Relaxed structures from a DFT study of interstitial Y in Al2Y (Fd-3m)

They can include metastable forms and reference structures, such as a clean host or a free molecule. Learned potentials proposed many of the starting structures, and made any amorphous part.

A periodic cell (Al64Y33), relaxed in r2SCAN:
97
Lattice="7.8549 7.8549 7.8549 -7.8549 7.8549 7.8549 7.8549 -7.8549 7.8549" pbc="T T T"
Y 1.617 2.044 2.52
Y -0.059 4.001 4.001
Al 2.981 2.99 5.021
Al 0.938 0.939 5.075
Y 1.989 -1.944 5.878
Y -1.96 1.993 5.891
Al 6.842 -2.908 6.86
Al 4.913 -0.96 6.856
Al 2.965 0.992 6.904
Al 0.996 2.965 6.917
Al -0.954 4.903 6.874
Al 6.872 4.927 6.882
Al -2.869 6.812 6.851
Y 3.937 -3.918 7.849
Y 0.009 0.015 7.869
Y 3.941 3.939 7.889
Y -3.93 3.97 7.851
Al 6.863 -4.905 8.843
Al 2.962 -0.979 8.815
Al 4.936 1 8.824
Al -0.975 2.965 8.84
Al 6.88 2.969 8.844
Al 2.965 6.879 8.846
Al -4.912 7.034 8.807
Al -2.661 8.618 8.844
Al 1.006 4.918 8.85
Y 5.921 -1.965 9.794
Y 1.98 1.975 9.845
Y -1.924 5.867 9.827
Y 5.903 5.912 9.816
Al 10.807 -2.91 10.821
Al 0.988 -0.986 10.77
Al 8.84 -0.961 10.797
Al -0.996 0.999 10.778
Al 6.888 1.006 10.802
Al -2.956 2.975 10.793
Al 4.918 2.955 10.835
Al 2.958 4.908 10.84
Al -4.908 4.965 10.783
Al 1.006 6.877 10.814
Al 8.809 6.884 10.826
Al -0.938 8.839 10.822
Al 6.772 8.808 10.839
Y 3.993 -0.061 11.654
Y -0.026 3.953 11.741
Y -3.932 7.906 11.731
Y 11.774 0.024 11.776
Y 7.857 3.94 11.787
Y 3.916 7.858 11.786
Al 4.917 -2.96 12.744
Al 0.919 0.976 12.688
Al 6.89 -0.968 12.753
Al 8.835 1.003 12.76
Al 10.795 2.971 12.754
Al -2.956 4.939 12.751
Al 4.95 4.95 12.76
Al -0.975 6.887 12.762
Al 6.879 6.883 12.759
Al 0.992 8.836 12.77
Al 2.942 10.795 12.751
Al 2.962 2.932 12.909
Y 13.687 1.955 13.711
Y -1.958 9.829 13.745
Y 1.912 13.635 13.669
Y 9.84 -1.954 13.754
Y 5.843 1.979 13.802
Y 1.983 5.856 13.782
Al 2.954 0.503 14.233
Al 0.709 2.97 14.492
Al 12.78 -0.97 14.733
Al 10.807 0.991 14.72
Al 8.849 2.952 14.714
Al 6.987 4.963 14.683
Al 4.966 7.053 14.67
Al 2.94 8.884 14.722
Al 0.969 10.803 14.73
Y 7.928 -0.019 15.685
Y 0.062 0.071 15.709
Y 0.009 7.87 15.704
Y 4.287 4.497 15.776
Y 2.95 2.353 16.085
Al 12.765 0.984 16.682
Al 6.897 2.969 16.681
Al 1.023 4.885 16.666
Al 8.866 4.921 16.685
Al 2.924 7 16.72
Al 4.909 8.897 16.695
Al 0.987 12.814 16.685
Y 9.822 1.974 17.667
Y 5.963 5.98 17.73
Y 1.965 9.869 17.668
Al 4.882 2.936 18.614
Al 10.807 4.9 18.63
Al 12.749 2.955 18.651
Y 7.839 3.919 19.62
Al 4.919 4.922 20.624
Al 6.87 6.878 20.617

A periodic cell (Al64Y33), relaxed in r2SCAN:
97
Lattice="7.8549 7.8549 7.8549 -7.8549 7.8549 7.8549 7.8549 -7.8549 7.8549" pbc="T T T"
Y 2.361 0.363 2.938
Al -0.815 0.944 2.932
Al -2.884 2.92 2.936
Al 2.938 -2.809 2.951
Y 0.057 3.868 3.911
Al 2.942 2.896 4.871
Al -2.909 4.888 4.888
Al 0.771 0.981 5.182
Y 1.985 -1.916 5.832
Y 1.981 5.882 5.885
Al 2.975 0.963 6.888
Al 0.991 2.959 6.906
Al -0.961 4.899 6.869
Al 4.97 -1.034 6.977
Y 3.946 -3.931 7.846
Y 3.925 3.902 7.828
Y -7.777 7.846 7.906
Y 0.021 7.841 7.853
Al -4.878 6.627 8.552
Al 6.89 -4.892 8.798
Al 2.958 -1.004 8.839
Al 6.875 2.907 8.833
Al 0.987 4.907 8.836
Al 2.955 6.867 8.813
Al 4.965 8.822 8.831
Al 4.927 0.968 8.856
Al -0.972 2.951 8.85
Al -2.964 8.803 8.867
Y 5.917 -1.985 9.833
Y 1.98 1.949 9.812
Y 5.785 5.806 9.756
Y -1.994 5.919 9.827
Y 2.02 9.806 9.809
Al 2.977 -2.964 10.784
Al 0.997 -0.997 10.797
Al 8.853 -0.958 10.809
Al -0.97 0.983 10.809
Al 6.882 0.952 10.807
Al 4.906 2.912 10.797
Al -2.941 2.977 10.802
Al 2.946 4.888 10.787
Al 8.363 6.369 10.798
Al 1.035 6.859 10.784
Al -0.849 8.857 10.768
Y 3.943 -0.014 11.782
Y 7.8 3.791 11.837
Y 0.009 3.923 11.76
Y 3.976 7.842 11.769
Y -3.352 7.913 12.133
Al 2.961 2.933 12.738
Al 2.981 10.785 12.743
Al 6.901 -1.007 12.757
Al 0.99 0.965 12.755
Al 8.861 0.961 12.781
Al 10.816 2.972 12.762
Al -2.898 4.897 12.795
Al 4.901 4.881 12.761
Al -0.795 6.807 12.81
Al 6.819 6.843 12.83
Al 1.048 8.832 12.753
Al -2.927 12.762 12.764
Y -1.937 1.953 13.747
Y 2 5.882 13.739
Y 5.896 1.931 13.765
Y 5.873 9.819 13.774
Y -1.868 9.867 13.807
Al 0.959 2.976 14.618
Al 4.954 -1.003 14.686
Al 12.788 -0.981 14.717
Al 2.957 0.981 14.709
Al 10.83 0.981 14.724
Al 8.867 2.939 14.732
Al -0.965 4.896 14.724
Al 6.893 4.89 14.734
Al 4.909 6.866 14.745
Al 2.971 8.832 14.724
Al 1.005 10.77 14.703
Al -0.97 12.754 14.714
Y 4.006 3.992 15.641
Y 0.021 7.86 15.709
Y 3.959 11.732 15.673
Y 7.842 7.822 15.772
Al 0.946 5.066 16.637
Al 0.982 12.679 16.618
Al 6.9 2.934 16.685
Al 8.864 4.897 16.679
Al 2.971 6.909 16.695
Al 4.924 8.842 16.705
Y 2.05 2.511 17.319
Y 5.907 5.891 17.685
Y 1.981 9.836 17.679
Al 4.952 2.958 18.652
Al 2.997 5.013 18.68
Y 7.885 3.913 19.618
Y 3.945 7.881 19.639
Al 6.891 6.87 20.624
Y 9.816 5.848 21.53

A periodic cell (Al64Y33), relaxed in r2SCAN:
97
Lattice="7.8549 7.8549 7.8549 -7.8549 7.8549 7.8549 7.8549 -7.8549 7.8549" pbc="T T T"
Al -0.945 0.96 2.91
Y 3.868 0.003 3.871
Al 4.916 -2.944 4.918
Al 0.989 0.992 4.925
Al 2.986 2.988 5.015
Y 5.883 1.964 5.885
Y 1.946 5.894 5.893
Al 4.741 6.819 6.822
Al 4.91 -0.973 6.863
Al 2.956 0.976 6.878
Al 0.984 2.945 6.895
Al -0.955 4.893 6.872
Y 0.002 -0.002 7.851
Y 3.937 3.934 7.872
Y -0.03 7.854 7.863
Al 6.849 -4.885 8.836
Al 8.804 -2.831 8.807
Al 2.949 -0.986 8.836
Al 4.916 0.995 8.823
Al -0.961 2.924 8.836
Al 6.886 2.989 8.83
Al 1 4.899 8.846
Al -4.417 6.381 8.835
Al 2.91 6.871 8.848
Y -6.267 8.231 8.837
Al -3.093 8.81 8.845
Y 5.893 -1.952 9.803
Y 1.966 1.961 9.821
Y 5.939 5.93 9.805
Y 1.926 9.817 9.824
Y -1.839 5.818 9.876
Y 9.749 -5.333 10.17
Al 8.83 -0.934 10.792
Al 6.877 0.999 10.782
Al 4.918 2.963 10.782
Al 2.959 4.919 10.796
Al 0.991 6.879 10.82
Al -1.02 8.833 10.801
Al -2.944 10.829 10.834
Al 4.9 10.801 10.803
Al 10.819 4.836 10.869
Al 8.825 6.641 11.078
Y 3.959 -0.021 11.715
Y 7.795 -3.85 11.846
Y 11.779 0.017 11.778
Y 0.021 3.913 11.804
Y 7.842 3.89 11.814
Y 3.925 7.853 11.779
Al 6.891 -0.977 12.742
Al 0.971 0.975 12.746
Al 2.955 2.971 12.726
Al 4.908 -2.953 12.753
Al 8.83 0.989 12.763
Al 10.796 2.927 12.784
Al 4.907 4.911 12.763
Al -0.987 6.885 12.771
Al 6.847 6.863 12.801
Al 0.97 8.848 12.763
Al 2.933 10.806 12.755
Al -2.944 12.762 12.763
Y 5.928 1.976 13.713
Y 13.669 2.024 13.68
Y 1.965 5.894 13.747
Y 5.905 9.797 13.722
Y 1.961 -1.905 13.8
Y 9.839 5.86 13.811
Al 3.177 0.993 14.448
Al 4.983 -1 14.657
Al 10.753 0.989 14.734
Al 8.82 2.942 14.745
Al -0.982 4.918 14.724
Al 6.855 4.9 14.744
Al 4.9 6.859 14.73
Al 2.94 8.827 14.707
Al 0.985 10.838 14.725
Al -1.011 12.763 14.692
Al 1.003 2.908 14.761
Y 15.152 0.07 15.357
Y 4.001 11.658 15.65
Y 3.888 3.879 15.721
Y 11.77 3.925 15.724
Y 0.001 7.893 15.702
Al 12.649 1.014 16.719
Al 6.829 2.932 16.696
Al 8.823 4.902 16.703
Al 2.948 6.908 16.678
Al 4.919 8.818 16.68
Al 1.008 12.913 16.681
Y 5.884 5.882 17.654
Y 1.964 9.848 17.663
Al 8.842 6.863 18.649
Al 6.873 8.834 18.632
Al 10.792 4.909 18.663
Al 3 5.078 18.704
Al 4.926 10.773 18.655
Y 7.854 3.936 19.641
Al 6.831 6.832 20.512
